Relaxed structures from a DFT study of these cases:
- the reaction C2H5S* → C2H5* + S* at a full inhibitor layer of ethanethiol (bound by EtSH → C2H5S* + ½ H2; 6.1 per nm²) on bare Cu(111)
- the reaction C2H5S* → C2H4 + SH* at a full inhibitor layer of ethanethiol (bound by EtSH → C2H5S* + ½ H2; 6.1 per nm²) on bare Cu(111)

They can include metastable forms and reference structures, such as a clean host or a free molecule. Learned potentials proposed many of the starting structures, and made any amorphous part.

A slab (C16Cu108H41S9), relaxed in r2SCAN+rVV10 with the first 54 atoms held:
174
Lattice="13.0813 0 0 -6.5407 11.3288 0 0 0 27.5" pbc="T T F"
Cu 2.907 0 6
Cu 7.267 0 6
Cu 11.628 0 6
Cu 0.727 1.259 6
Cu 5.087 1.259 6
Cu 9.448 1.259 6
Cu -1.454 2.518 6
Cu 2.907 2.518 6
Cu 7.267 2.518 6
Cu 0.727 3.776 6
Cu 5.087 3.776 6
Cu 9.448 3.776 6
Cu -1.454 5.035 6
Cu 2.907 5.035 6
Cu 7.267 5.035 6
Cu -3.634 6.294 6
Cu 0.727 6.294 6
Cu 5.087 6.294 6
Cu -1.454 7.553 6
Cu 2.907 7.553 6
Cu 7.267 7.553 6
Cu -3.634 8.811 6
Cu 0.727 8.811 6
Cu 5.087 8.811 6
Cu -5.814 10.07 6
Cu -1.453 10.07 6
Cu 2.907 10.07 6
Cu 1.454 0 8.055
Cu 5.814 0 8.055
Cu 10.174 0 8.055
Cu -0.727 1.259 8.055
Cu 3.634 1.259 8.055
Cu 7.994 1.259 8.055
Cu 1.454 2.518 8.055
Cu 5.814 2.518 8.055
Cu 10.174 2.518 8.055
Cu -0.727 3.776 8.055
Cu 3.634 3.776 8.055
Cu 7.994 3.776 8.055
Cu -2.907 5.035 8.055
Cu 1.454 5.035 8.055
Cu 5.814 5.035 8.055
Cu -0.727 6.294 8.055
Cu 3.634 6.294 8.055
Cu 7.994 6.294 8.055
Cu -2.907 7.553 8.055
Cu 1.454 7.553 8.055
Cu 5.814 7.553 8.055
Cu -5.087 8.811 8.055
Cu -0.727 8.811 8.055
Cu 3.634 8.811 8.055
Cu -2.907 10.07 8.055
Cu 1.454 10.07 8.055
Cu 5.814 10.07 8.055
Cu 2.165 1.247 10.129
Cu 6.532 1.239 10.112
Cu 10.9 1.26 10.116
Cu -0.001 2.519 10.094
Cu 4.354 2.516 10.089
Cu 8.714 2.521 10.078
Cu 2.185 3.75 10.104
Cu 6.539 3.746 10.093
Cu -2.171 3.772 10.12
Cu 0.001 5.034 10.121
Cu 4.353 5.025 10.132
Cu 8.699 5.019 10.13
Cu -2.191 6.295 10.079
Cu 2.179 6.289 10.094
Cu 6.535 6.29 10.096
Cu 0.008 7.548 10.123
Cu 4.362 7.531 10.099
Cu 8.717 7.525 10.097
Cu -2.204 8.79 10.129
Cu 2.176 8.81 10.122
Cu 6.532 8.802 10.131
Cu -4.362 10.076 10.11
Cu -0.009 10.071 10.077
Cu 4.358 10.068 10.09
Cu -2.191 11.292 10.095
Cu 2.19 11.321 10.121
Cu 6.542 11.311 10.096
Cu 5.088 1.22 12.081
Cu 0.718 1.27 12.138
Cu 9.464 1.295 12.14
Cu 0.743 3.748 12.135
Cu 5.092 3.711 12.142
Cu 9.465 3.775 12.143
Cu 2.924 5.027 12.14
Cu 7.245 4.996 12.144
Cu -1.436 5.072 12.142
Cu 2.912 7.526 12.132
Cu 7.27 7.5 12.142
Cu -1.436 7.55 12.144
Cu -3.654 8.785 12.147
Cu 5.096 8.816 12.138
Cu -1.502 10.012 12.149
Cu 0.75 11.322 12.148
Cu 5.086 11.302 12.123
Cu 2.923 2.527 12.169
Cu 7.225 2.458 12.155
Cu -1.439 2.607 12.173
Cu 9.4 6.238 12.158
Cu 5.09 6.338 12.163
Cu 0.746 6.385 12.173
Cu 0.73 8.858 12.154
Cu -5.815 10.128 12.153
Cu 2.923 10.15 12.172
Cu -3.629 11.314 12.187
S 12.327 1.297 13.907
S 8.615 2.481 13.946
S 1.448 5.077 13.904
S 5.75 5.098 13.933
S -2.289 6.266 13.946
S 3.616 8.853 13.91
S 7.935 8.897 13.925
S 3.425 1.304 14.045
S -0.161 10.146 13.967
H 4.77 1.246 14.264
H 8.389 0.341 15.014
H 10.523 4.14 15.031
H 7.45 6.389 15.04
H -0.367 7.976 14.984
H 1.281 8.618 15.145
H -3.464 10.13 15.122
H 10.022 1.013 15.218
H 0.881 2.466 15.214
H 7.748 4.642 15.184
H -0.9 4.758 15.197
H 3.181 6.151 15.164
H -3.206 8.374 15.238
C 0.22 8.858 15.246
H 5.314 9.987 15.166
C 8.955 1.238 15.276
C -1.958 5.019 15.276
C 6.991 5.425 15.271
H 5.442 8.232 15.34
C -3.949 9.171 15.316
H 1.016 0.712 15.422
C 0.316 1.549 15.396
H 3.193 4.395 15.402
C 2.555 5.281 15.374
C 4.747 9.073 15.359
C 8.552 1.797 16.625
H -1.24 2.456 16.592
C 1.734 5.449 16.635
C 6.312 5.41 16.626
C -2.309 5.601 16.63
H 1.082 6.323 16.565
C -4.676 9.146 16.646
C 3.953 9.143 16.647
C -0.12 9.387 16.625
H 3.256 9.985 16.633
C -0.527 1.631 16.651
H 7.482 2.012 16.656
H -3.367 5.871 16.68
H 5.55 6.189 16.7
H -1.182 9.633 16.7
H -5.434 9.931 16.7
H 11.99 0.709 16.812
H 9.091 2.722 16.849
H 5.831 4.448 16.814
H 1.108 4.574 16.824
H -1.721 6.498 16.841
H 3.375 8.23 16.809
H 7.91 8.187 16.81
H 0.452 10.288 16.856
H 8.78 1.074 17.415
H -2.106 4.87 17.419
H 7.05 5.58 17.417
H 0.113 8.633 17.384
H 0.115 1.793 17.522
H 2.396 5.583 17.497
H -3.964 9.305 17.462
H 4.63 9.272 17.497
